Relaxed crystal structures

LuVWO6 (Pna21), relaxed in r2SCAN+U:
{"group": "Pna2_1", "cell": {"a": 11.035, "b": 5.086, "c": 7.275}, "sites": [["Lu", "4a", 0.0439, 0.457, 0.25], ["V", "4a", 0.1317, 0.9556, 0.9951], ["W", "4a", 0.3523, 0.4473, 0.0055], ["O", "4a", 0.9694, 0.7652, 0.0464], ["O", "4a", 0.5223, 0.2521, 0.9576], ["O", "4a", 0.2119, 0.6095, 0.0702], ["O", "4a", 0.2959, 0.1243, 0.9303], ["O", "4a", 0.1435, 0.0686, 0.2571], ["O", "4a", 0.1151, 0.8172, 0.7482]]}

BiVWO6 (Pna21), relaxed in r2SCAN+U:
{"group": "Pna2_1", "cell": {"a": 11.153, "b": 5.318, "c": 7.461}, "sites": [["Bi", "4a", 0.0369, 0.4416, 0.255], ["V", "4a", 0.1319, 0.9532, 0.998], ["W", "4a", 0.3512, 0.4491, 0.0024], ["O", "4a", 0.9707, 0.7697, 0.0385], ["O", "4a", 0.5196, 0.2674, 0.9676], ["O", "4a", 0.2209, 0.6343, 0.0613], ["O", "4a", 0.2856, 0.1465, 0.9449], ["O", "4a", 0.1416, 0.0509, 0.2586], ["O", "4a", 0.1195, 0.838, 0.75]]}

TbBiV2W2O12 (Pc), relaxed in r2SCAN+U:
{"group": "Pn", "cell": {"a": 7.405, "b": 11.111, "c": 5.243, "beta": 89.9}, "sites": [["Bi", "2a", 0.2572, 0.7867, 0.4415], ["Tb", "2a", 0.7517, 0.7045, 0.5454], ["V", "2a", 0.9974, 0.8798, 0.9534], ["V", "2a", 0.4966, 0.616, 0.0446], ["W", "2a", 0.0087, 0.1032, 0.4459], ["W", "2a", 0.4991, 0.3994, 0.5499], ["O", "2a", 0.0347, 0.7158, 0.7734], ["O", "2a", 0.5447, 0.7761, 0.2356], ["O", "2a", 0.9704, 0.2731, 0.2624], ["O", "2a", 0.458, 0.2314, 0.7376], ["O", "2a", 0.0614, 0.9723, 0.6356], ["O", "2a", 0.5659, 0.5375, 0.3868], ["O", "2a", 0.944, 0.036, 0.1437], ["O", "2a", 0.4342, 0.4553, 0.8689], ["O", "2a", 0.2593, 0.8871, 0.0519], ["O", "2a", 0.756, 0.6015, 0.9407], ["O", "2a", 0.7496, 0.8665, 0.833], ["O", "2a", 0.2484, 0.6291, 0.1665]]}

BaLaTaVO6 (Pc), relaxed in r2SCAN+U:
{"group": "Pn", "cell": {"a": 5.729, "b": 5.756, "c": 8.082, "beta": 90.06}, "sites": [["La", "2a", 0.505, 0.2834, 0.25], ["Ba", "2a", 0.4947, 0.2393, 0.748], ["V", "2a", 0.9952, 0.2479, 0.9975], ["Ta", "2a", 0.4954, 0.7528, 0.9978], ["O", "2a", 0.2217, 0.9595, 0.9578], ["O", "2a", 0.7488, 0.5182, 0.0221], ["O", "2a", 0.2625, 0.4974, 0.9675], ["O", "2a", 0.7005, 0.0257, 0.0378], ["O", "2a", 0.4528, 0.7284, 0.2396], ["O", "2a", 0.5782, 0.7562, 0.7563]]}

ErBiV2W2O12 (P21), relaxed in r2SCAN+U:
{"group": "P2_1", "cell": {"a": 5.208, "b": 7.368, "c": 11.095, "beta": 89.9}, "sites": [["Bi", "2a", 0.4509, 0.2536, 0.0393], ["Er", "2a", 0.0456, 0.252, 0.5429], ["V", "2a", 0.9552, 0.9971, 0.1343], ["V", "2a", 0.5458, 0.9969, 0.6296], ["W", "2a", 0.4478, 0.0041, 0.3555], ["W", "2a", 0.0517, 0.005, 0.8479], ["O", "2a", 0.7744, 0.0408, 0.9686], ["O", "2a", 0.7369, 0.0441, 0.4705], ["O", "2a", 0.2548, 0.9602, 0.5222], ["O", "2a", 0.2352, 0.9639, 0.0205], ["O", "2a", 0.6245, 0.0617, 0.2201], ["O", "2a", 0.8838, 0.0691, 0.7107], ["O", "2a", 0.1339, 0.9324, 0.2953], ["O", "2a", 0.367, 0.9425, 0.7891], ["O", "2a", 0.0529, 0.2586, 0.1474], ["O", "2a", 0.4353, 0.2574, 0.6389], ["O", "2a", 0.8325, 0.7503, 0.1204], ["O", "2a", 0.6735, 0.7476, 0.6156]]}

NaLaTaVO6 (Pc), relaxed in r2SCAN+U:
{"group": "Pn", "cell": {"a": 5.486, "b": 5.528, "c": 7.941, "beta": 90.02}, "sites": [["La", "2a", 0.506, 0.2845, 0.25], ["Na", "2a", 0.5006, 0.2257, 0.7492], ["V", "2a", 1.0042, 0.2501, 0.9983], ["Ta", "2a", 0.5027, 0.7576, 1.0002], ["O", "2a", 0.2108, 0.9623, 0.9653], ["O", "2a", 0.7852, 0.5372, 0.0309], ["O", "2a", 0.2852, 0.4692, 0.966], ["O", "2a", 0.7105, 0.0434, 0.0328], ["O", "2a", 0.439, 0.7382, 0.2438], ["O", "2a", 0.5691, 0.7642, 0.7544]]}

TbBiV2W2O12 (P21), relaxed in r2SCAN+U:
{"group": "P2_1", "cell": {"a": 5.243, "b": 7.393, "c": 11.096, "beta": 89.96}, "sites": [["Bi", "2a", 0.449, 0.2542, 0.0389], ["Tb", "2a", 0.045, 0.2521, 0.5433], ["V", "2a", 0.9548, 0.9973, 0.1338], ["V", "2a", 0.5456, 0.9972, 0.6302], ["W", "2a", 0.4482, 0.0047, 0.3545], ["W", "2a", 0.0518, 0.0041, 0.849], ["O", "2a", 0.7734, 0.0401, 0.9689], ["O", "2a", 0.7341, 0.0428, 0.4702], ["O", "2a", 0.2583, 0.9621, 0.522], ["O", "2a", 0.2348, 0.9645, 0.0205], ["O", "2a", 0.6266, 0.0607, 0.2196], ["O", "2a", 0.8816, 0.0671, 0.7124], ["O", "2a", 0.1354, 0.9354, 0.2939], ["O", "2a", 0.364, 0.9427, 0.789], ["O", "2a", 0.0526, 0.2585, 0.146], ["O", "2a", 0.4414, 0.2575, 0.6401], ["O", "2a", 0.8349, 0.75, 0.1201], ["O", "2a", 0.6683, 0.7479, 0.6178]]}

SmBiV2W2O12 (P21), relaxed in r2SCAN+U:
{"group": "P2_1", "cell": {"a": 5.286, "b": 7.426, "c": 11.098, "beta": 90.04}, "sites": [["Bi", "2a", 0.4461, 0.2542, 0.0382], ["Sm", "2a", 0.0441, 0.2519, 0.544], ["V", "2a", 0.9542, 0.9971, 0.1333], ["V", "2a", 0.5454, 0.9974, 0.631], ["W", "2a", 0.4489, 0.0053, 0.3533], ["W", "2a", 0.052, 0.0024, 0.8503], ["O", "2a", 0.7722, 0.0386, 0.9693], ["O", "2a", 0.7305, 0.0413, 0.4701], ["O", "2a", 0.2626, 0.9639, 0.5217], ["O", "2a", 0.2341, 0.9652, 0.0203], ["O", "2a", 0.6293, 0.0591, 0.2191], ["O", "2a", 0.8788, 0.0643, 0.7146], ["O", "2a", 0.1375, 0.9391, 0.2923], ["O", "2a", 0.3601, 0.943, 0.7885], ["O", "2a", 0.052, 0.258, 0.1444], ["O", "2a", 0.4488, 0.2577, 0.6413], ["O", "2a", 0.8378, 0.7492, 0.1198], ["O", "2a", 0.6622, 0.7481, 0.6203]]}

SmBiV2W2O12 (Pc), relaxed in r2SCAN+U:
{"group": "Pn", "cell": {"a": 7.438, "b": 11.105, "c": 5.291, "beta": 89.97}, "sites": [["Bi", "2a", 0.2568, 0.7872, 0.436], ["Sm", "2a", 0.752, 0.7052, 0.543], ["V", "2a", 0.9982, 0.8807, 0.9518], ["V", "2a", 0.4963, 0.6165, 0.0433], ["W", "2a", 0.0072, 0.1026, 0.4444], ["W", "2a", 0.5001, 0.3988, 0.5481], ["O", "2a", 0.0364, 0.7166, 0.7748], ["O", "2a", 0.541, 0.777, 0.2331], ["O", "2a", 0.9685, 0.2721, 0.2648], ["O", "2a", 0.4626, 0.2306, 0.7345], ["O", "2a", 0.0585, 0.9714, 0.6342], ["O", "2a", 0.5644, 0.5359, 0.3816], ["O", "2a", 0.9443, 0.0362, 0.1435], ["O", "2a", 0.4382, 0.4567, 0.8642], ["O", "2a", 0.2587, 0.8886, 0.0514], ["O", "2a", 0.7566, 0.603, 0.947], ["O", "2a", 0.7487, 0.8684, 0.8412], ["O", "2a", 0.2491, 0.6285, 0.1646]]}

SmBiV2W2O12 (P21), relaxed in r2SCAN+U:
{"group": "P2_1", "cell": {"a": 5.316, "b": 14.748, "c": 5.616, "beta": 89.93}, "sites": [["Bi", "2a", 0.7099, -0.0009, 0.9518], ["Sm", "2a", 0.2572, 0.0016, 0.5131], ["V", "2a", 0.3135, 0.1736, 0.0782], ["V", "2a", 0.6858, 0.8282, 0.4246], ["W", "2a", 0.8281, 0.1683, 0.4083], ["W", "2a", 0.1664, 0.8323, 0.0883], ["O", "2a", 0.3992, 0.0825, 0.8519], ["O", "2a", 0.588, 0.9187, 0.6461], ["O", "2a", 0.911, 0.0933, 0.6467], ["O", "2a", 0.0957, 0.905, 0.8471], ["O", "2a", 0.0197, 0.0975, 0.1847], ["O", "2a", 0.9898, 0.9005, 0.3303], ["O", "2a", 0.5317, 0.1049, 0.3213], ["O", "2a", 0.4575, 0.8996, 0.1856], ["O", "2a", 0.1467, 0.2648, 0.8747], ["O", "2a", 0.8599, 0.739, 0.6267], ["O", "2a", 0.673, 0.2596, 0.5853], ["O", "2a", 0.3245, 0.7391, 0.9186]]}

TbBiV2W2O12 (P21), relaxed in r2SCAN+U:
{"group": "P2_1", "cell": {"a": 5.302, "b": 14.649, "c": 5.595, "beta": 90}, "sites": [["Bi", "2a", 0.71, 0.9997, 0.9487], ["Tb", "2a", 0.2587, 0.0015, 0.5129], ["V", "2a", 0.3133, 0.1728, 0.0766], ["V", "2a", 0.6855, 0.8284, 0.4241], ["W", "2a", 0.8284, 0.1673, 0.4074], ["W", "2a", 0.1667, 0.8333, 0.0874], ["O", "2a", 0.3986, 0.083, 0.8439], ["O", "2a", 0.5818, 0.9191, 0.6436], ["O", "2a", 0.9157, 0.091, 0.6443], ["O", "2a", 0.0961, 0.9063, 0.8443], ["O", "2a", 0.0213, 0.096, 0.1834], ["O", "2a", 0.9928, 0.9016, 0.3331], ["O", "2a", 0.5301, 0.1028, 0.3208], ["O", "2a", 0.4568, 0.9006, 0.1858], ["O", "2a", 0.1478, 0.2658, 0.8752], ["O", "2a", 0.8605, 0.7388, 0.6272], ["O", "2a", 0.6725, 0.2583, 0.5872], ["O", "2a", 0.3232, 0.7386, 0.9178]]}
